Relaxed structures from a DFT study of a neutral C atom on Si's site in Br-covered Si(001)-2×1

They can include metastable forms and reference structures, such as a clean host or a free molecule. Learned potentials proposed many of the starting structures, and made any amorphous part.

A slab (Br16CH32Si223), relaxed in r2SCAN+rVV10 with the first 64 atoms held:
272
Lattice="15.3748 0 0 0 15.3748 0 0 0 32.5" pbc="T T F"
H 1.133 1.922 6
H 2.711 1.922 6
H 4.977 1.922 6
H 6.554 1.922 6
H 8.82 1.922 6
H 10.398 1.922 6
H 12.664 1.922 6
H 14.242 1.922 6
H 1.133 5.766 6
H 2.711 5.766 6
H 4.977 5.766 6
H 6.554 5.766 6
H 8.82 5.766 6
H 10.398 5.766 6
H 12.664 5.766 6
H 14.242 5.766 6
H 1.133 9.609 6
H 2.711 9.609 6
H 4.977 9.609 6
H 6.554 9.609 6
H 8.82 9.609 6
H 10.398 9.609 6
H 12.664 9.609 6
H 14.242 9.609 6
H 1.133 13.453 6
H 2.711 13.453 6
H 4.977 13.453 6
H 6.554 13.453 6
H 8.82 13.453 6
H 10.398 13.453 6
H 12.664 13.453 6
H 14.242 13.453 6
Si 0 1.922 6.968
Si 3.844 1.922 6.968
Si 7.687 1.922 6.968
Si 11.531 1.922 6.968
Si 0 5.766 6.968
Si 3.844 5.766 6.968
Si 7.687 5.766 6.968
Si 11.531 5.766 6.968
Si 0 9.609 6.968
Si 3.844 9.609 6.968
Si 7.687 9.609 6.968
Si 11.531 9.609 6.968
Si 0 13.453 6.968
Si 3.844 13.453 6.968
Si 7.687 13.453 6.968
Si 11.531 13.453 6.968
Si 0 0 8.327
Si 3.844 0 8.327
Si 7.687 0 8.327
Si 11.531 0 8.327
Si 0 3.844 8.327
Si 3.844 3.844 8.327
Si 7.687 3.844 8.327
Si 11.531 3.844 8.327
Si 0 7.687 8.327
Si 3.844 7.687 8.327
Si 7.687 7.687 8.327
Si 11.531 7.687 8.327
Si 0 11.531 8.327
Si 3.844 11.531 8.327
Si 7.687 11.531 8.327
Si 11.531 11.531 8.327
Si 1.922 0 9.679
Si 5.765 0 9.687
Si 9.609 0 9.681
Si 13.453 0 9.687
Si 1.922 3.844 9.68
Si 5.765 3.843 9.688
Si 9.609 3.843 9.682
Si 13.453 3.843 9.688
Si 1.922 7.687 9.681
Si 5.765 7.687 9.688
Si 9.609 7.687 9.682
Si 13.453 7.687 9.688
Si 1.922 11.531 9.68
Si 5.765 11.532 9.688
Si 9.609 11.532 9.682
Si 13.453 11.532 9.688
Si 1.922 1.921 11.034
Si 5.764 1.921 11.049
Si 9.609 1.921 11.038
Si 13.454 1.92 11.049
Si 1.922 5.765 11.036
Si 5.765 5.765 11.049
Si 9.609 5.765 11.037
Si 13.454 5.765 11.049
Si 1.922 9.61 11.036
Si 5.765 9.61 11.049
Si 9.609 9.61 11.037
Si 13.454 9.61 11.049
Si 1.922 13.454 11.034
Si 5.764 13.454 11.049
Si 9.609 13.454 11.038
Si 13.454 13.455 11.049
Si 0.01 1.918 12.401
Si 3.834 1.92 12.401
Si 7.693 1.92 12.401
Si 11.525 1.92 12.402
Si 0.008 5.764 12.402
Si 3.835 5.765 12.401
Si 7.693 5.764 12.401
Si 11.525 5.765 12.401
Si 0.008 9.611 12.402
Si 3.835 9.611 12.402
Si 7.693 9.61 12.401
Si 11.525 9.611 12.401
Si 0.01 13.456 12.401
Si 3.834 13.455 12.401
Si 7.693 13.454 12.401
Si 11.525 13.455 12.402
Si 0.018 0 13.766
Si 3.827 0 13.764
Si 7.695 0 13.763
Si 11.522 0 13.765
Si 0.013 3.838 13.758
Si 3.831 3.842 13.76
Si 7.696 3.841 13.759
Si 11.523 3.842 13.76
Si 0.013 7.687 13.759
Si 3.831 7.688 13.759
Si 7.696 7.687 13.758
Si 11.523 7.688 13.759
Si 0.013 11.536 13.758
Si 3.831 11.534 13.76
Si 7.696 11.533 13.759
Si 11.523 11.534 13.76
Si 5.759 0 15.097
Si 9.608 0 15.144
Si 13.459 0 15.099
Si 1.921 3.839 15.144
Si 5.763 3.84 15.095
Si 9.609 3.84 15.137
Si 13.457 3.837 15.094
Si 1.921 7.687 15.144
Si 5.763 7.687 15.094
Si 9.609 7.687 15.137
Si 13.456 7.687 15.095
Si 1.921 11.536 15.144
Si 5.763 11.535 15.095
Si 9.609 11.535 15.137
Si 13.457 11.538 15.094
Si 1.924 0 15.16
Si 5.758 1.919 16.448
Si 5.761 5.763 16.441
Si 13.462 5.76 16.438
Si 5.761 9.612 16.441
Si 13.462 9.615 16.438
Si 5.758 13.456 16.448
Si 1.924 1.927 16.529
Si 9.607 1.922 16.512
Si 13.458 1.919 16.451
Si 1.92 5.761 16.508
Si 9.61 5.763 16.5
Si 1.92 9.614 16.508
Si 9.61 9.612 16.5
Si 1.924 13.448 16.529
Si 9.607 13.453 16.512
Si 13.458 13.456 16.451
Si 7.646 1.918 17.834
Si 11.566 1.913 17.836
Si 3.873 5.761 17.835
Si 7.653 5.762 17.824
Si 11.571 5.755 17.817
Si 15.344 5.763 17.84
Si 3.873 9.614 17.835
Si 7.653 9.613 17.824
Si 11.571 9.619 17.817
Si 15.344 9.612 17.84
Si 7.647 13.458 17.834
Si 11.566 13.461 17.836
Si 3.882 1.928 17.859
Si 15.34 1.928 17.855
Si 3.882 13.446 17.859
Si 15.34 13.447 17.855
Si 3.894 0 19.213
Si 7.637 0 19.201
Si 11.57 0 19.21
Si 15.325 0 19.208
Si 7.625 3.842 19.186
Si 11.584 3.838 19.184
Si 3.902 3.857 19.22
Si 15.323 3.854 19.219
Si 3.879 7.687 19.181
Si 7.636 7.687 19.172
Si 11.602 7.687 19.151
Si 15.335 7.688 19.196
Si 3.902 11.518 19.22
Si 7.625 11.533 19.186
Si 11.584 11.537 19.184
Si 15.323 11.521 19.219
Si 9.603 3.813 20.418
Si 9.633 7.687 20.384
Si 9.603 11.562 20.418
Si 1.92 0 20.469
Si 9.597 0 20.477
Si 1.926 3.851 20.474
Si 1.925 7.687 20.464
Si 1.926 11.524 20.474
Si 5.753 7.687 20.618
Si 13.453 7.687 20.633
Si 5.773 0 20.664
Si 13.449 0 20.66
Si 5.782 3.873 20.682
Si 13.436 3.858 20.669
Si 5.782 11.502 20.682
Si 13.436 11.517 20.668
Si 9.629 5.754 21.684
Si 9.629 9.621 21.684
Si 1.92 1.924 21.795
Si 9.597 1.929 21.795
Si 1.931 5.773 21.802
Si 1.931 9.602 21.802
Si 9.597 13.445 21.795
Si 1.92 13.451 21.795
Si 5.773 1.933 22.051
Si 13.445 1.927 22.052
Si 5.796 5.823 22.072
Si 13.424 5.796 22.058
Si 5.796 9.551 22.072
Si 13.424 9.579 22.058
Si 5.773 13.441 22.051
Si 13.445 13.448 22.052
Si 7.886 5.993 23.22
Si 7.886 9.382 23.22
Si 0.095 1.927 23.288
Si 3.748 1.923 23.28
Si 11.422 1.931 23.286
Si 7.783 1.99 23.302
Si 0.087 5.768 23.275
Si 3.757 5.79 23.306
Si 11.363 5.8 23.259
Si 0.087 9.607 23.275
Si 3.757 9.585 23.306
Si 11.363 9.575 23.259
Si 0.095 13.448 23.288
Si 7.783 13.385 23.302
Si 11.422 13.444 23.286
Si 3.748 13.452 23.28
C 8.396 7.687 24.041
Si 10.383 7.688 24.345
Si 0.714 0 24.492
Si 3.128 0 24.492
Si 8.387 0 24.491
Si 10.801 0 24.489
Si 3.139 3.85 24.486
Si 0.723 3.851 24.493
Si 10.807 3.873 24.472
Si 8.403 3.995 24.478
Si 0.671 7.687 24.491
Si 3.087 7.687 24.542
Si 8.403 11.38 24.477
Si 0.723 11.523 24.493
Si 3.139 11.525 24.486
Si 10.807 11.502 24.472
Br 7.28 7.687 25.706
Br 11.607 3.905 26.545
Br 10.759 7.688 26.528
Br 15.123 7.687 26.517
Br 11.607 11.47 26.545
Br 3.855 0 26.591
Br 7.665 -0.001 26.593
Br 11.533 0 26.587
Br 15.35 0 26.587
Br 3.891 3.837 26.577
Br 0.029 3.852 26.603
Br 7.708 3.955 26.589
Br 7.708 11.418 26.589
Br 0.029 11.523 26.603
Br 3.891 11.538 26.577
Br 3.721 7.688 26.677

A slab (Br16CH32Si223), relaxed in r2SCAN+rVV10 with the first 64 atoms held:
272
Lattice="15.3748 0 0 0 15.3748 0 0 0 32.5" pbc="T T F"
H 1.133 1.922 6
H 2.711 1.922 6
H 4.977 1.922 6
H 6.554 1.922 6
H 8.82 1.922 6
H 10.398 1.922 6
H 12.664 1.922 6
H 14.242 1.922 6
H 1.133 5.766 6
H 2.711 5.766 6
H 4.977 5.766 6
H 6.554 5.766 6
H 8.82 5.766 6
H 10.398 5.766 6
H 12.664 5.766 6
H 14.242 5.766 6
H 1.133 9.609 6
H 2.711 9.609 6
H 4.977 9.609 6
H 6.554 9.609 6
H 8.82 9.609 6
H 10.398 9.609 6
H 12.664 9.609 6
H 14.242 9.609 6
H 1.133 13.453 6
H 2.711 13.453 6
H 4.977 13.453 6
H 6.554 13.453 6
H 8.82 13.453 6
H 10.398 13.453 6
H 12.664 13.453 6
H 14.242 13.453 6
Si 0 1.922 6.968
Si 3.844 1.922 6.968
Si 7.687 1.922 6.968
Si 11.531 1.922 6.968
Si 0 5.766 6.968
Si 3.844 5.766 6.968
Si 7.687 5.766 6.968
Si 11.531 5.766 6.968
Si 0 9.609 6.968
Si 3.844 9.609 6.968
Si 7.687 9.609 6.968
Si 11.531 9.609 6.968
Si 0 13.453 6.968
Si 3.844 13.453 6.968
Si 7.687 13.453 6.968
Si 11.531 13.453 6.968
Si 0 0 8.327
Si 3.844 0 8.327
Si 7.687 0 8.327
Si 11.531 0 8.327
Si 0 3.844 8.327
Si 3.844 3.844 8.327
Si 7.687 3.844 8.327
Si 11.531 3.844 8.327
Si 0 7.687 8.327
Si 3.844 7.687 8.327
Si 7.687 7.687 8.327
Si 11.531 7.687 8.327
Si 0 11.531 8.327
Si 3.844 11.531 8.327
Si 7.687 11.531 8.327
Si 11.531 11.531 8.327
Si 1.921 -0.001 9.682
Si 5.765 0 9.687
Si 9.61 -0.001 9.682
Si 13.454 -0.001 9.688
Si 1.921 3.844 9.681
Si 5.765 3.844 9.687
Si 9.61 3.844 9.681
Si 13.453 3.844 9.687
Si 1.921 7.687 9.681
Si 5.765 7.687 9.687
Si 9.61 7.687 9.681
Si 13.453 7.687 9.687
Si 1.921 11.532 9.682
Si 5.765 11.532 9.687
Si 9.61 11.532 9.682
Si 13.454 11.532 9.688
Si 1.921 1.922 11.035
Si 5.764 1.922 11.047
Si 9.611 1.922 11.036
Si 13.454 1.922 11.047
Si 1.92 5.766 11.037
Si 5.765 5.766 11.047
Si 9.61 5.766 11.037
Si 13.454 5.766 11.049
Si 1.921 9.609 11.035
Si 5.764 9.61 11.047
Si 9.611 9.609 11.036
Si 13.454 9.609 11.047
Si 1.918 13.453 11.04
Si 5.765 13.453 11.049
Si 9.612 13.453 11.039
Si 13.457 13.453 11.052
Si 0.007 1.923 12.401
Si 3.835 1.922 12.399
Si 7.694 1.921 12.398
Si 11.526 1.922 12.401
Si 0.007 5.765 12.405
Si 3.835 5.766 12.4
Si 7.694 5.765 12.399
Si 11.526 5.766 12.401
Si 0.007 9.608 12.401
Si 3.835 9.61 12.399
Si 7.694 9.609 12.398
Si 11.526 9.609 12.401
Si 0.007 13.453 12.414
Si 3.834 13.453 12.4
Si 7.694 13.453 12.401
Si 11.529 13.453 12.405
Si 0.01 0.008 13.768
Si 3.828 0.001 13.757
Si 7.697 0.001 13.758
Si 11.526 0.002 13.762
Si 0.011 3.842 13.763
Si 3.831 3.844 13.757
Si 7.697 3.843 13.756
Si 11.524 3.844 13.761
Si 0.011 7.688 13.763
Si 3.831 7.688 13.757
Si 7.697 7.688 13.756
Si 11.524 7.688 13.761
Si 0.01 11.522 13.768
Si 3.828 11.531 13.757
Si 7.697 11.529 13.758
Si 11.526 11.53 13.762
Si 1.923 0.007 15.149
Si 5.761 0.002 15.089
Si 9.611 0.001 15.136
Si 13.454 0.01 15.109
Si 1.923 3.843 15.143
Si 5.764 3.843 15.091
Si 9.609 3.843 15.136
Si 13.455 3.843 15.101
Si 1.923 7.688 15.143
Si 5.764 7.688 15.091
Si 9.609 7.688 15.136
Si 13.455 7.688 15.101
Si 1.923 11.524 15.149
Si 5.761 11.529 15.089
Si 9.611 11.531 15.136
Si 13.454 11.521 15.109
Si 5.761 1.921 16.441
Si 5.764 5.766 16.438
Si 13.46 5.766 16.449
Si 5.761 9.61 16.441
Si 5.756 13.453 16.433
Si 13.459 13.453 16.445
Si 1.932 1.93 16.524
Si 9.611 1.922 16.504
Si 13.451 1.933 16.469
Si 1.925 5.766 16.509
Si 9.608 5.766 16.501
Si 1.932 9.601 16.524
Si 9.611 9.61 16.504
Si 13.451 9.598 16.469
Si 1.909 13.453 16.507
Si 9.608 13.453 16.501
Si 7.653 1.915 17.82
Si 3.88 5.765 17.834
Si 7.653 5.766 17.825
Si 11.564 5.766 17.826
Si 15.35 5.766 17.841
Si 7.653 9.616 17.82
Si 3.864 13.453 17.819
Si 7.645 13.453 17.817
Si 11.568 13.453 17.822
Si 3.892 1.938 17.857
Si 11.55 1.933 17.854
Si 15.351 1.928 17.851
Si 3.892 9.593 17.857
Si 11.55 9.598 17.854
Si 15.351 9.603 17.851
Si 15.337 13.453 17.851
Si 15.32 0.005 19.21
Si 7.637 3.836 19.172
Si 3.923 3.871 19.222
Si 11.565 3.869 19.21
Si 15.352 3.852 19.21
Si 3.922 7.66 19.222
Si 7.637 7.695 19.172
Si 11.565 7.662 19.211
Si 15.352 7.679 19.21
Si 3.878 11.538 19.183
Si 7.627 11.538 19.178
Si 11.576 11.539 19.188
Si 15.32 11.526 19.21
Si 3.878 15.368 19.183
Si 7.627 15.368 19.178
Si 11.576 15.367 19.188
Si 9.599 11.554 20.428
Si 9.599 15.352 20.428
Si 1.92 0.002 20.462
Si 1.954 3.856 20.479
Si 9.578 3.868 20.462
Si 1.954 7.675 20.478
Si 9.578 7.663 20.462
Si 1.92 11.53 20.462
Si 13.458 3.844 20.635
Si 13.458 7.688 20.635
Si 5.749 11.543 20.626
Si 5.749 15.363 20.626
Si 13.436 0.006 20.66
Si 5.813 3.881 20.68
Si 5.813 7.65 20.68
Si 13.436 11.525 20.66
Si 9.599 1.905 21.72
Si 9.599 9.626 21.72
Si 1.929 1.924 21.791
Si 2.046 5.766 21.826
Si 1.929 9.607 21.791
Si 1.911 13.453 21.787
Si 9.585 13.453 21.786
Si 9.437 5.765 21.852
Si 5.736 1.915 21.996
Si 13.465 5.766 22.009
Si 5.736 9.616 21.996
Si 5.758 13.453 22.035
Si 13.434 13.453 22.05
Si 13.427 1.939 22.05
Si 13.427 9.592 22.051
Si 6.088 5.766 22.156
C 7.873 5.766 23.078
Si 7.763 2.003 23.168
Si 0.136 5.766 23.237
Si 11.413 5.765 23.221
Si 7.762 9.528 23.168
Si 0.092 1.926 23.265
Si 3.748 1.93 23.294
Si 11.377 1.95 23.262
Si 0.092 9.605 23.266
Si 3.748 9.601 23.294
Si 11.377 9.581 23.262
Si 0.086 13.453 23.281
Si 3.738 13.453 23.271
Si 7.767 13.453 23.292
Si 11.404 13.453 23.278
Si 3.92 5.765 23.353
Si 8.269 4.135 24.102
Si 8.269 7.396 24.102
Si 10.669 3.905 24.406
Si 10.669 7.626 24.405
Si 0.711 0.005 24.484
Si 3.126 -0.001 24.486
Si 10.784 0.02 24.471
Si 8.372 0.08 24.467
Si 0.709 3.853 24.462
Si 3.133 3.855 24.523
Si 0.71 7.678 24.462
Si 3.133 7.676 24.523
Si 0.711 11.526 24.484
Si 3.126 11.532 24.485
Si 8.372 11.451 24.467
Si 10.784 11.511 24.471
Br 7.254 4.015 26.078
Br 7.255 7.516 26.078
Br 15.203 3.853 26.504
Br 15.203 7.677 26.505
Br 11.541 0.016 26.56
Br 15.361 0.008 26.584
Br 7.655 0.093 26.569
Br 11.158 3.848 26.573
Br 11.16 7.684 26.571
Br 7.657 11.437 26.57
Br 3.862 11.547 26.58
Br 11.543 11.515 26.559
Br 15.363 11.523 26.584
Br 3.86 15.36 26.582
Br 3.669 3.806 26.682
Br 3.67 7.727 26.683

A slab (Br16CH32Si223), relaxed in r2SCAN+rVV10 with the first 64 atoms held:
272
Lattice="15.3748 0 0 0 15.3748 0 0 0 32.5" pbc="T T F"
H 1.133 1.922 6
H 2.711 1.922 6
H 4.977 1.922 6
H 6.554 1.922 6
H 8.82 1.922 6
H 10.398 1.922 6
H 12.664 1.922 6
H 14.242 1.922 6
H 1.133 5.766 6
H 2.711 5.766 6
H 4.977 5.766 6
H 6.554 5.766 6
H 8.82 5.766 6
H 10.398 5.766 6
H 12.664 5.766 6
H 14.242 5.766 6
H 1.133 9.609 6
H 2.711 9.609 6
H 4.977 9.609 6
H 6.554 9.609 6
H 8.82 9.609 6
H 10.398 9.609 6
H 12.664 9.609 6
H 14.242 9.609 6
H 1.133 13.453 6
H 2.711 13.453 6
H 4.977 13.453 6
H 6.554 13.453 6
H 8.82 13.453 6
H 10.398 13.453 6
H 12.664 13.453 6
H 14.242 13.453 6
Si 0 1.922 6.968
Si 3.844 1.922 6.968
Si 7.687 1.922 6.968
Si 11.531 1.922 6.968
Si 0 5.766 6.968
Si 3.844 5.766 6.968
Si 7.687 5.766 6.968
Si 11.531 5.766 6.968
Si 0 9.609 6.968
Si 3.844 9.609 6.968
Si 7.687 9.609 6.968
Si 11.531 9.609 6.968
Si 0 13.453 6.968
Si 3.844 13.453 6.968
Si 7.687 13.453 6.968
Si 11.531 13.453 6.968
Si 0 0 8.327
Si 3.844 0 8.327
Si 7.687 0 8.327
Si 11.531 0 8.327
Si 0 3.844 8.327
Si 3.844 3.844 8.327
Si 7.687 3.844 8.327
Si 11.531 3.844 8.327
Si 0 7.687 8.327
Si 3.844 7.687 8.327
Si 7.687 7.687 8.327
Si 11.531 7.687 8.327
Si 0 11.531 8.327
Si 3.844 11.531 8.327
Si 7.687 11.531 8.327
Si 11.531 11.531 8.327
Si 1.922 -0.001 9.681
Si 5.766 -0.001 9.688
Si 9.609 -0.001 9.681
Si 1.922 3.844 9.68
Si 5.766 3.843 9.687
Si 9.609 3.844 9.68
Si 13.453 3.843 9.688
Si 1.922 7.688 9.68
Si 5.766 7.688 9.687
Si 9.609 7.688 9.68
Si 13.453 7.688 9.688
Si 1.922 11.532 9.681
Si 5.766 11.532 9.688
Si 9.609 11.532 9.681
Si 13.453 11.535 9.69
Si 13.453 15.371 9.69
Si 1.922 1.922 11.035
Si 5.766 1.921 11.047
Si 9.609 1.922 11.035
Si 13.453 1.92 11.048
Si 1.922 5.766 11.035
Si 5.766 5.766 11.047
Si 9.61 5.766 11.035
Si 13.453 5.766 11.049
Si 1.922 9.61 11.035
Si 5.766 9.61 11.047
Si 9.609 9.61 11.035
Si 13.453 9.611 11.048
Si 1.922 13.453 11.038
Si 9.609 13.453 11.038
Si 5.766 13.453 11.051
Si 13.453 13.453 11.062
Si 0.008 1.92 12.399
Si 3.836 1.922 12.399
Si 7.695 1.921 12.399
Si 11.523 1.921 12.399
Si 0.008 5.765 12.401
Si 3.837 5.766 12.398
Si 7.695 5.765 12.398
Si 11.523 5.766 12.401
Si 0.008 9.61 12.399
Si 3.836 9.61 12.399
Si 7.695 9.609 12.399
Si 11.523 9.611 12.399
Si 0.014 13.453 12.412
Si 3.836 13.453 12.404
Si 7.695 13.453 12.404
Si 11.517 13.453 12.412
Si 0.018 0.006 13.768
Si 3.832 0.003 13.761
Si 7.699 0.002 13.761
Si 11.513 0.006 13.768
Si 0.012 3.841 13.757
Si 3.833 3.844 13.756
Si 7.698 3.843 13.756
Si 11.519 3.842 13.757
Si 0.012 7.689 13.757
Si 3.833 7.688 13.756
Si 7.698 7.687 13.756
Si 11.519 7.69 13.757
Si 0.018 11.525 13.768
Si 3.832 11.529 13.761
Si 7.699 11.528 13.761
Si 11.513 11.526 13.768
Si 5.766 0.005 15.094
Si 13.453 0 15.093
Si 1.923 3.842 15.138
Si 5.766 3.845 15.091
Si 9.608 3.842 15.138
Si 13.453 3.841 15.09
Si 1.923 7.689 15.138
Si 5.766 7.686 15.091
Si 9.608 7.689 15.138
Si 13.453 7.69 15.09
Si 5.766 11.526 15.094
Si 13.453 11.531 15.093
Si 1.931 0.011 15.156
Si 9.6 0.011 15.156
Si 1.931 11.52 15.156
Si 9.6 11.52 15.156
Si 5.766 1.927 16.445
Si 13.453 1.921 16.441
Si 5.766 5.766 16.439
Si 13.453 5.766 16.435
Si 5.766 9.604 16.445
Si 13.453 9.611 16.441
Si 5.766 13.453 16.432
Si 13.453 13.453 16.442
Si 1.94 1.939 16.531
Si 9.591 1.939 16.531
Si 1.919 5.766 16.497
Si 9.612 5.766 16.497
Si 1.941 9.592 16.531
Si 9.591 9.592 16.531
Si 1.92 13.453 16.509
Si 9.612 13.453 16.509
Si 11.564 1.921 17.831
Si 15.342 1.921 17.831
Si 3.872 5.765 17.821
Si 7.66 5.766 17.821
Si 11.566 5.765 17.823
Si 15.341 5.766 17.823
Si 11.564 9.61 17.831
Si 15.342 9.611 17.831
Si 3.88 13.453 17.821
Si 7.651 13.453 17.821
Si 11.569 13.453 17.836
Si 15.337 13.453 17.836
Si 3.906 1.951 17.868
Si 7.625 1.951 17.868
Si 3.906 9.58 17.868
Si 7.625 9.58 17.868
Si 3.895 -0.001 19.179
Si 7.636 -0.001 19.179
Si 11.583 0.001 19.195
Si 15.324 0.001 19.195
Si 11.581 3.844 19.18
Si 15.325 3.844 19.18
Si 3.934 3.893 19.235
Si 7.597 3.893 19.235
Si 3.934 7.638 19.235
Si 7.597 7.638 19.235
Si 11.581 7.687 19.18
Si 15.325 7.687 19.18
Si 3.895 11.532 19.179
Si 7.636 11.532 19.179
Si 11.582 11.53 19.195
Si 15.324 11.53 19.195
Si 1.928 3.842 20.422
Si 9.603 3.842 20.422
Si 1.929 7.689 20.422
Si 9.603 7.689 20.422
Si 1.927 11.538 20.439
Si 9.604 11.538 20.44
Si 1.927 15.368 20.439
Si 9.605 15.368 20.44
Si 5.766 0.031 20.623
Si 13.453 3.845 20.632
Si 13.453 7.686 20.632
Si 5.766 11.5 20.622
Si 13.453 0.01 20.658
Si 13.453 11.521 20.658
Si 5.766 4.104 20.788
Si 5.766 7.427 20.788
Si 2.009 5.766 21.728
Si 9.522 5.766 21.728
Si 1.937 1.919 21.751
Si 9.594 1.919 21.751
Si 1.937 9.612 21.751
Si 9.594 9.612 21.751
Si 1.926 13.453 21.776
Si 9.605 13.453 21.776
C 5.766 5.766 21.944
Si 5.766 1.997 21.995
Si 13.453 5.766 22.017
Si 5.766 9.534 21.995
Si 5.766 13.453 22.023
Si 13.453 13.453 22.041
Si 13.453 1.944 22.051
Si 13.453 9.587 22.051
Si 4.036 5.765 23.011
Si 7.495 5.766 23.011
Si 3.769 1.907 23.233
Si 7.762 1.907 23.233
Si 0.154 5.766 23.209
Si 11.378 5.766 23.209
Si 3.769 9.624 23.233
Si 7.762 9.624 23.233
Si 0.132 1.941 23.26
Si 11.399 1.941 23.26
Si 0.132 9.59 23.26
Si 11.399 9.59 23.26
Si 0.104 13.453 23.271
Si 3.752 13.453 23.268
Si 7.779 13.453 23.268
Si 11.428 13.453 23.271
Si 3.275 3.91 24.335
Si 8.257 3.91 24.335
Si 3.275 7.621 24.335
Si 8.257 7.621 24.336
Si 0.835 3.882 24.411
Si 10.697 3.882 24.411
Si 0.835 7.649 24.411
Si 10.697 7.649 24.411
Si 0.728 0.01 24.471
Si 3.14 0.006 24.473
Si 8.392 0.006 24.473
Si 10.803 0.011 24.471
Si 0.728 11.521 24.471
Si 3.14 11.525 24.473
Si 8.391 11.525 24.473
Si 10.803 11.521 24.471
Br 0.127 3.861 26.519
Br 3.945 3.893 26.454
Br 7.585 3.891 26.454
Br 11.403 3.862 26.519
Br 3.947 7.639 26.454
Br 7.586 7.638 26.455
Br 0.129 7.67 26.52
Br 11.404 7.67 26.519
Br 3.871 0.02 26.569
Br 7.662 0.019 26.57
Br 11.544 0.011 26.565
Br 15.362 0.011 26.565
Br 3.87 11.512 26.57
Br 7.661 11.511 26.57
Br 11.544 11.521 26.565
Br 15.362 11.52 26.565
